Relaxed structures from a DFT study of P(CH3)3 adsorbed on Cu(111)

They can include metastable forms and reference structures, such as a clean host or a free molecule. Learned potentials proposed many of the starting structures, and made any amorphous part.

A slab (C3Cu64H9P), relaxed in rev-vdW-DF2 with the first 32 atoms held:
77
Lattice="10.2041 0 0 -5.102 8.837 0 0 0 22.5" pbc="T T F"
Cu 1.276 0.736 6
Cu 3.826 0.736 6
Cu 6.378 0.736 6
Cu 8.929 0.736 6
Cu 0 2.946 6
Cu 2.551 2.946 6
Cu 5.102 2.946 6
Cu 7.653 2.946 6
Cu -1.276 5.155 6
Cu 1.275 5.155 6
Cu 3.826 5.155 6
Cu 6.378 5.155 6
Cu -2.551 7.364 6
Cu 0 7.364 6
Cu 2.551 7.364 6
Cu 5.102 7.364 6
Cu 0 0 8.083
Cu 2.551 0 8.083
Cu 5.102 0 8.083
Cu 7.653 0 8.083
Cu -1.276 2.209 8.083
Cu 1.275 2.209 8.083
Cu 3.826 2.209 8.083
Cu 6.378 2.209 8.083
Cu -2.551 4.418 8.083
Cu 0 4.418 8.083
Cu 2.551 4.418 8.083
Cu 5.102 4.418 8.083
Cu -3.827 6.628 8.083
Cu -1.276 6.628 8.083
Cu 1.276 6.628 8.083
Cu 3.826 6.628 8.083
Cu -0.034 1.495 10.143
Cu 7.62 1.495 10.143
Cu -1.31 3.702 10.149
Cu 1.239 3.7 10.143
Cu 3.793 3.699 10.147
Cu 6.347 3.702 10.144
Cu -2.584 5.908 10.144
Cu -0.036 5.909 10.143
Cu 2.516 5.91 10.149
Cu -3.858 8.121 10.147
Cu 1.24 8.121 10.145
Cu 3.793 8.121 10.149
Cu 2.535 1.482 10.173
Cu 5.05 1.484 10.172
Cu 5.069 5.91 10.151
Cu -1.312 8.14 10.173
Cu 1.212 0.759 12.19
Cu 6.359 0.761 12.189
Cu 8.887 0.761 12.216
Cu -0.043 2.97 12.213
Cu 2.5 2.989 12.191
Cu 5.072 2.988 12.189
Cu 7.614 2.97 12.216
Cu -1.316 5.175 12.216
Cu 1.234 5.178 12.216
Cu 3.785 5.183 12.214
Cu 6.337 5.178 12.219
Cu -2.603 7.368 12.189
Cu -0.031 7.367 12.189
Cu 2.514 7.385 12.212
Cu 5.056 7.385 12.214
Cu 3.787 0.758 12.367
P 3.79 0.754 14.627
H 6.144 0.383 15.115
H 1.426 0.455 15.12
H 2.933 2.978 15.121
H 4.712 2.954 15.111
H -2.81 7.738 15.117
H 0.129 7.693 15.114
C 3.817 2.403 15.434
C 0.103 8.745 15.434
C -2.75 8.789 15.435
H 2.447 0.003 16.532
H 3.821 2.295 16.531
H 0.011 8.799 16.53

A slab (C3Cu64H9P), relaxed in rev-vdW-DF2 with the first 32 atoms held:
77
Lattice="10.2041 0 0 -5.102 8.837 0 0 0 22.5" pbc="T T F"
Cu 1.276 0.736 6
Cu 3.826 0.736 6
Cu 6.378 0.736 6
Cu 8.929 0.736 6
Cu 0 2.946 6
Cu 2.551 2.946 6
Cu 5.102 2.946 6
Cu 7.653 2.946 6
Cu -1.276 5.155 6
Cu 1.275 5.155 6
Cu 3.826 5.155 6
Cu 6.378 5.155 6
Cu -2.551 7.364 6
Cu 0 7.364 6
Cu 2.551 7.364 6
Cu 5.102 7.364 6
Cu 0 0 8.083
Cu 2.551 0 8.083
Cu 5.102 0 8.083
Cu 7.653 0 8.083
Cu -1.276 2.209 8.083
Cu 1.275 2.209 8.083
Cu 3.826 2.209 8.083
Cu 6.378 2.209 8.083
Cu -2.551 4.418 8.083
Cu 0 4.418 8.083
Cu 2.551 4.418 8.083
Cu 5.102 4.418 8.083
Cu -3.827 6.628 8.083
Cu -1.276 6.628 8.083
Cu 1.276 6.628 8.083
Cu 3.826 6.628 8.083
Cu 2.518 1.489 10.143
Cu 5.066 1.491 10.143
Cu 7.618 1.491 10.149
Cu -1.309 3.703 10.149
Cu 1.244 3.703 10.146
Cu 6.342 3.702 10.145
Cu -2.584 5.913 10.143
Cu -0.034 5.914 10.143
Cu -3.858 8.12 10.144
Cu -1.31 8.12 10.148
Cu 1.238 8.119 10.142
Cu 3.793 8.117 10.146
Cu -0.033 1.492 10.151
Cu 3.791 3.721 10.172
Cu 2.535 5.9 10.173
Cu 5.05 5.903 10.172
Cu 1.234 0.76 12.219
Cu 3.785 0.757 12.215
Cu 6.335 0.76 12.215
Cu 8.887 0.765 12.213
Cu 2.499 2.949 12.185
Cu -0.046 2.967 12.213
Cu 5.071 2.95 12.191
Cu 7.616 2.967 12.211
Cu -1.317 5.18 12.215
Cu 1.212 5.177 12.191
Cu 6.359 5.18 12.186
Cu -2.59 7.389 12.215
Cu -0.044 7.389 12.212
Cu 2.499 7.408 12.187
Cu 5.071 7.407 12.19
Cu 3.786 5.178 12.363
P 3.784 5.178 14.623
H 2.561 3.131 15.109
H 5.476 3.502 15.123
H 1.487 4.55 15.124
H 6.167 5.142 15.112
H 2.621 7.258 15.115
H 4.387 7.482 15.122
C 2.475 4.178 15.432
C 5.303 4.542 15.434
C 3.574 6.81 15.434
H 2.57 4.239 16.528
H 5.202 4.592 16.529
H 3.584 6.697 16.53

A slab (C3Cu64H9P), relaxed in rev-vdW-DF2 with the first 32 atoms held:
77
Lattice="10.2041 0 0 -5.102 8.837 0 0 0 22.5" pbc="T T F"
Cu 1.276 0.736 6
Cu 3.826 0.736 6
Cu 6.378 0.736 6
Cu 8.929 0.736 6
Cu 0 2.946 6
Cu 2.551 2.946 6
Cu 5.102 2.946 6
Cu 7.653 2.946 6
Cu -1.276 5.155 6
Cu 1.275 5.155 6
Cu 3.826 5.155 6
Cu 6.378 5.155 6
Cu -2.551 7.364 6
Cu 0 7.364 6
Cu 2.551 7.364 6
Cu 5.102 7.364 6
Cu 0 0 8.083
Cu 2.551 0 8.083
Cu 5.102 0 8.083
Cu 7.653 0 8.083
Cu -1.276 2.209 8.083
Cu 1.275 2.209 8.083
Cu 3.826 2.209 8.083
Cu 6.378 2.209 8.083
Cu -2.551 4.418 8.083
Cu 0 4.418 8.083
Cu 2.551 4.418 8.083
Cu 5.102 4.418 8.083
Cu -3.827 6.628 8.083
Cu -1.276 6.628 8.083
Cu 1.276 6.628 8.083
Cu 3.826 6.628 8.083
Cu 2.518 1.49 10.144
Cu 5.066 1.49 10.143
Cu 7.618 1.492 10.149
Cu -1.309 3.703 10.149
Cu 1.244 3.703 10.146
Cu 6.342 3.703 10.145
Cu -2.585 5.913 10.143
Cu -0.035 5.914 10.142
Cu -3.857 8.121 10.143
Cu -1.31 8.121 10.148
Cu 1.239 8.119 10.143
Cu 3.793 8.118 10.146
Cu -0.034 1.492 10.151
Cu 3.79 3.722 10.172
Cu 2.535 5.901 10.173
Cu 5.05 5.902 10.172
Cu 1.235 0.761 12.219
Cu 3.785 0.758 12.215
Cu 6.335 0.759 12.215
Cu 8.886 0.766 12.214
Cu 5.071 2.949 12.186
Cu -0.046 2.967 12.213
Cu 2.498 2.951 12.19
Cu 7.616 2.967 12.211
Cu -1.318 5.18 12.215
Cu 1.211 5.178 12.187
Cu 6.358 5.179 12.191
Cu -2.59 7.389 12.215
Cu -0.044 7.39 12.212
Cu 2.5 7.408 12.192
Cu 5.072 7.407 12.185
Cu 3.786 5.178 12.364
P 3.782 5.181 14.624
H 4.989 3.125 15.114
H 2.075 3.52 15.123
H 6.074 4.536 15.127
H 1.399 5.166 15.114
H 4.958 7.255 15.109
H 3.194 7.489 15.125
C 5.083 4.173 15.436
C 2.258 4.559 15.434
C 4.005 6.813 15.433
H 4.988 4.235 16.532
H 2.359 4.607 16.53
H 4.001 6.701 16.529

A slab (C3Cu64H9P), relaxed in rev-vdW-DF2 with the first 32 atoms held:
77
Lattice="10.2041 0 0 -5.102 8.837 0 0 0 22.5" pbc="T T F"
Cu 1.276 0.736 6
Cu 3.826 0.736 6
Cu 6.378 0.736 6
Cu 8.929 0.736 6
Cu 0 2.946 6
Cu 2.551 2.946 6
Cu 5.102 2.946 6
Cu 7.653 2.946 6
Cu -1.276 5.155 6
Cu 1.275 5.155 6
Cu 3.826 5.155 6
Cu 6.378 5.155 6
Cu -2.551 7.364 6
Cu 0 7.364 6
Cu 2.551 7.364 6
Cu 5.102 7.364 6
Cu 0 0 8.083
Cu 2.551 0 8.083
Cu 5.102 0 8.083
Cu 7.653 0 8.083
Cu -1.276 2.209 8.083
Cu 1.275 2.209 8.083
Cu 3.826 2.209 8.083
Cu 6.378 2.209 8.083
Cu -2.551 4.418 8.083
Cu 0 4.418 8.083
Cu 2.551 4.418 8.083
Cu 5.102 4.418 8.083
Cu -3.827 6.628 8.083
Cu -1.276 6.628 8.083
Cu 1.276 6.628 8.083
Cu 3.826 6.628 8.083
Cu -0.033 1.49 10.144
Cu 2.516 1.491 10.143
Cu -1.308 3.702 10.144
Cu 3.793 3.702 10.143
Cu -2.585 5.913 10.143
Cu 5.068 5.913 10.143
Cu -3.861 8.12 10.145
Cu -1.311 8.119 10.143
Cu 1.242 8.119 10.144
Cu 3.795 8.12 10.144
Cu 5.068 1.492 10.15
Cu 7.619 1.492 10.153
Cu 1.24 3.721 10.173
Cu 6.344 3.702 10.15
Cu -0.016 5.901 10.173
Cu 2.499 5.903 10.173
Cu 1.234 0.757 12.209
Cu 3.784 0.759 12.216
Cu 6.336 0.765 12.22
Cu 8.888 0.76 12.22
Cu -0.058 2.953 12.188
Cu 2.526 2.953 12.188
Cu 5.065 2.967 12.216
Cu 7.607 2.967 12.22
Cu -1.34 5.171 12.188
Cu 3.808 5.173 12.189
Cu 6.336 5.18 12.216
Cu -2.594 7.389 12.206
Cu -0.046 7.412 12.19
Cu 2.515 7.411 12.187
Cu 5.063 7.389 12.209
Cu 1.235 5.178 12.363
P 1.229 5.182 14.622
H 0.416 2.942 15.114
H 2.195 3.005 15.119
H -1.141 5.434 15.111
H 3.574 5.598 15.121
H -0.306 7.006 15.113
H 2.632 7.108 15.112
C 1.285 3.537 15.433
C -0.227 5.955 15.43
C 2.624 6.056 15.433
H 1.278 3.649 16.529
H -0.13 5.902 16.526
H 2.526 6.002 16.529
